Relaxed structures: P63/mmc BN(0001) on Fm-3m ZrO2(111)

9 cells of BN(0001) on 4 of ZrO2(111), with [1-210] along [10-1]; the film is strained by −4.3% and −4.3% in the plane and −2.2% along its normal. The learned potential PET-MAD placed the film on the substrate, for up to three pairs of terminations. DFT then relaxed up to 6 Å on each side of the interface, with the rest of the substrate held and the rest of the film rigid, and the same atoms of each slab alone.

The interface (54 B, 54 N, 56 O and 28 Zr atoms), relaxed in r2SCAN+rVV10:
192
Lattice="7.1852 0 0 -3.5926 6.2226 0 0 0 51.2" pbc="T T F"
O 0.003 2.074 6.682
O 3.596 2.074 6.682
O -1.793 5.186 6.682
O 1.799 5.186 6.682
Zr 1.795 3.103 7.476
Zr 5.387 3.103 7.476
Zr -0.002 6.214 7.476
Zr 3.591 6.214 7.476
O 1.798 1.035 8.216
O 5.391 1.035 8.216
O 0.002 4.146 8.216
O 3.595 4.146 8.216
O -1.796 3.109 9.623
O 1.797 3.109 9.623
O -3.592 6.221 9.623
O 0.001 6.221 9.623
Zr 1.792 1.035 10.369
Zr 5.385 1.035 10.369
Zr -0.005 4.146 10.369
Zr 3.588 4.146 10.369
O 0.001 2.072 11.098
O 3.593 2.072 11.098
O -1.796 5.184 11.098
O 1.797 5.184 11.098
O 1.796 1.037 12.568
O 5.389 1.037 12.568
O 0 4.148 12.568
O 3.593 4.148 12.568
Zr 0 2.074 13.301
Zr 3.593 2.074 13.301
Zr -1.796 5.186 13.301
Zr 1.796 5.186 13.301
O 0 0 14.035
O 3.593 0 14.035
O -1.796 3.111 14.035
O 1.796 3.111 14.035
O 0 2.074 15.501
O 3.593 2.074 15.501
O -1.796 5.186 15.501
O 1.796 5.186 15.501
Zr 0 0 16.235
Zr 3.593 0 16.235
Zr -1.796 3.111 16.235
Zr 1.796 3.111 16.235
O 1.796 1.037 16.968
O 5.389 1.037 16.968
O 0 4.148 16.968
O 3.593 4.148 16.968
O 0 0 18.435
O 3.593 0 18.435
O -1.796 3.111 18.435
O 1.796 3.111 18.435
Zr 1.796 1.037 19.168
Zr 5.389 1.037 19.168
Zr 0 4.148 19.168
Zr 3.593 4.148 19.168
O 0 2.074 19.901
O 3.593 2.074 19.901
O -1.796 5.186 19.901
O 1.796 5.186 19.901
O 1.825 1.104 21.339
O 0.071 4.139 21.338
O 5.344 1.012 21.444
O 3.511 4.1 21.398
Zr -0.018 2.064 22.136
Zr 3.574 2.065 22.105
Zr -1.822 5.171 22.09
Zr 1.779 5.173 22.106
O 0.101 0.005 22.789
O -1.74 3.197 22.792
O -0.126 6.149 22.864
O 1.722 3.07 22.98
O 3.748 2.035 24.198
O 1.842 5.34 24.2
O -0.211 1.951 24.351
O -1.897 5.129 24.403
Zr -0.058 6.19 24.955
Zr 1.775 3.099 25.05
Zr 5.346 3.115 25.062
Zr 3.574 6.185 25.063
O 1.849 1.098 25.663
O 0.078 4.164 25.661
O 3.453 4.066 25.764
O 5.213 0.938 25.946
B 5.468 1.084 27.427
N 6.799 0.38 27.677
N 5.524 2.588 27.68
N 4.337 0.43 28.161
B 0.749 1.093 28.177
N 0.735 2.498 28.219
B -0.474 3.214 28.177
B 4.348 3.207 28.206
B 3.154 5.275 28.204
B 3.148 1.11 28.429
N 3.153 2.502 28.382
B 1.942 3.195 28.432
N 1.947 4.59 28.379
B 0.739 5.282 28.428
N 4.337 4.58 28.508
B -1.652 5.269 28.632
N 1.915 0.444 28.651
N -0.454 4.549 28.651
N 5.856 1.287 31.346
B 4.648 0.59 31.449
B -0.144 0.596 31.606
N 3.444 1.276 31.557
B -1.336 2.661 31.59
B 3.447 2.663 31.599
N 4.648 3.355 31.611
B 2.249 4.737 31.607
N 1.047 5.428 31.557
N 3.448 5.432 31.635
N 2.249 3.354 31.699
B -2.54 4.737 31.745
B 2.251 0.59 31.767
N 1.046 1.279 31.825
B 1.051 2.662 31.777
N -0.15 3.35 31.809
B -0.144 4.738 31.758
N -1.342 5.429 31.866
N -0.181 0.567 34.949
N 2.214 0.567 34.949
N 4.609 0.567 34.949
B 1.016 1.259 34.949
B 3.412 1.259 34.949
B 5.807 1.259 34.949
N -1.379 2.642 34.949
N 1.016 2.642 34.949
N 3.412 2.642 34.949
B -0.181 3.333 34.949
B 2.214 3.333 34.949
B 4.609 3.333 34.949
N -2.576 4.716 34.949
N -0.181 4.716 34.949
N 2.214 4.716 34.949
B -1.379 5.407 34.949
B 1.016 5.407 34.949
B 3.412 5.407 34.949
B -0.181 0.567 38.113
B 2.214 0.567 38.113
B 4.609 0.567 38.113
N 1.016 1.259 38.113
N 3.412 1.259 38.113
N 5.807 1.259 38.113
B -1.379 2.642 38.113
B 1.016 2.642 38.113
B 3.412 2.642 38.113
N -0.181 3.333 38.113
N 2.214 3.333 38.113
N 4.609 3.333 38.113
B -2.576 4.716 38.113
B -0.181 4.716 38.113
B 2.214 4.716 38.113
N -1.379 5.407 38.113
N 1.016 5.407 38.113
N 3.412 5.407 38.113
B 1.015 1.245 41.349
B 3.41 1.245 41.349
B 5.805 1.245 41.349
B -0.182 3.319 41.349
B 2.213 3.319 41.349
B 4.608 3.319 41.349
B -1.38 5.393 41.349
B 1.015 5.393 41.349
B 3.41 5.393 41.349
N -0.182 0.553 41.35
N 2.213 0.553 41.35
N 4.608 0.553 41.35
N -1.379 2.627 41.35
N 1.016 2.627 41.35
N 3.411 2.627 41.35
N -2.577 4.702 41.35
N -0.182 4.702 41.35
N 2.213 4.702 41.35
B -0.185 0.573 44.609
B 2.21 0.573 44.609
B 4.605 0.573 44.609
N 1.013 1.264 44.604
N 3.408 1.264 44.604
N 5.803 1.264 44.604
B -1.382 2.647 44.609
B 1.013 2.647 44.609
B 3.408 2.647 44.609
N -0.184 3.338 44.604
N 2.211 3.338 44.604
N 4.606 3.338 44.604
B -2.58 4.721 44.609
B -0.185 4.721 44.609
B 2.21 4.721 44.609
N -1.382 5.413 44.604
N 1.013 5.413 44.604
N 3.408 5.413 44.604

The strained slab of P63/mmc BN(0001) alone (54 B and 54 N atoms), relaxed in r2SCAN+rVV10:
108
Lattice="7.1852 0 0 -3.5926 6.2226 0 0 0 30.24" pbc="T T F"
N 4.631 0.549 6.934
N 2.245 4.696 6.879
B 1.035 5.383 6.905
B 2.233 3.311 7.019
N -0.172 4.693 6.978
B 3.432 1.233 7.099
N 1.036 2.617 7.136
N 3.431 2.619 7.071
B -0.165 3.31 7.13
B 5.822 1.233 7.158
B 4.626 3.309 7.196
B -1.357 5.38 7.229
B 3.425 5.38 7.177
N -0.171 0.539 7.317
N 2.243 0.544 7.308
B 1.036 1.236 7.307
N -1.361 2.617 7.254
N -2.562 4.689 7.319
N 1.001 5.4 10.237
N 2.202 3.321 10.322
B 2.202 4.708 10.333
B 4.596 0.557 10.386
B 1.005 2.63 10.426
B 3.399 2.632 10.438
N -0.194 3.324 10.409
B -0.194 4.709 10.389
B -0.194 0.558 10.529
B 2.202 0.558 10.544
N 3.399 1.248 10.46
N 5.793 1.248 10.465
B -1.391 2.632 10.479
N 4.595 3.323 10.506
B -2.589 4.706 10.544
N 3.394 5.395 10.508
N 1.004 1.253 10.589
N -1.386 5.396 10.567
N -0.186 0.558 13.707
N 2.209 0.558 13.707
N 4.604 0.558 13.707
B 1.011 1.249 13.707
B 3.406 1.249 13.707
B 5.801 1.249 13.707
N -1.384 2.632 13.707
N 1.011 2.632 13.707
N 3.406 2.632 13.707
B -0.187 3.324 13.707
B 2.209 3.324 13.707
B 4.604 3.324 13.707
N -2.582 4.706 13.707
N -0.187 4.706 13.707
N 2.209 4.706 13.707
B -1.384 5.398 13.707
B 1.011 5.398 13.707
B 3.406 5.398 13.707
B -0.186 0.558 16.871
B 2.209 0.558 16.871
B 4.604 0.558 16.871
N 1.011 1.249 16.871
N 3.406 1.249 16.871
N 5.801 1.249 16.871
B -1.384 2.632 16.871
B 1.011 2.632 16.871
B 3.406 2.632 16.871
N -0.187 3.324 16.871
N 2.209 3.324 16.871
N 4.604 3.324 16.871
B -2.582 4.706 16.871
B -0.187 4.706 16.871
B 2.209 4.706 16.871
N -1.384 5.398 16.871
N 1.011 5.398 16.871
N 3.406 5.398 16.871
N -0.187 0.544 20.109
N 2.208 0.544 20.109
N 4.603 0.544 20.109
B 1.01 1.235 20.107
B 3.405 1.235 20.107
B 5.8 1.235 20.107
N -1.385 2.618 20.109
N 1.01 2.618 20.109
N 3.405 2.618 20.109
B -0.188 3.31 20.107
B 2.207 3.31 20.107
B 4.602 3.31 20.107
N -2.582 4.692 20.109
N -0.187 4.692 20.109
N 2.208 4.692 20.109
B -1.385 5.384 20.107
B 1.01 5.384 20.107
B 3.405 5.384 20.107
B -0.19 0.564 23.367
B 2.205 0.564 23.367
B 4.6 0.564 23.367
N 1.008 1.255 23.362
N 3.403 1.255 23.362
N 5.798 1.255 23.362
B -1.388 2.638 23.367
B 1.007 2.638 23.367
B 3.402 2.638 23.367
N -0.19 3.329 23.362
N 2.205 3.329 23.362
N 4.6 3.329 23.362
B -2.585 4.712 23.367
B -0.19 4.712 23.367
B 2.205 4.712 23.367
N -1.387 5.403 23.362
N 1.008 5.403 23.362
N 3.403 5.403 23.362
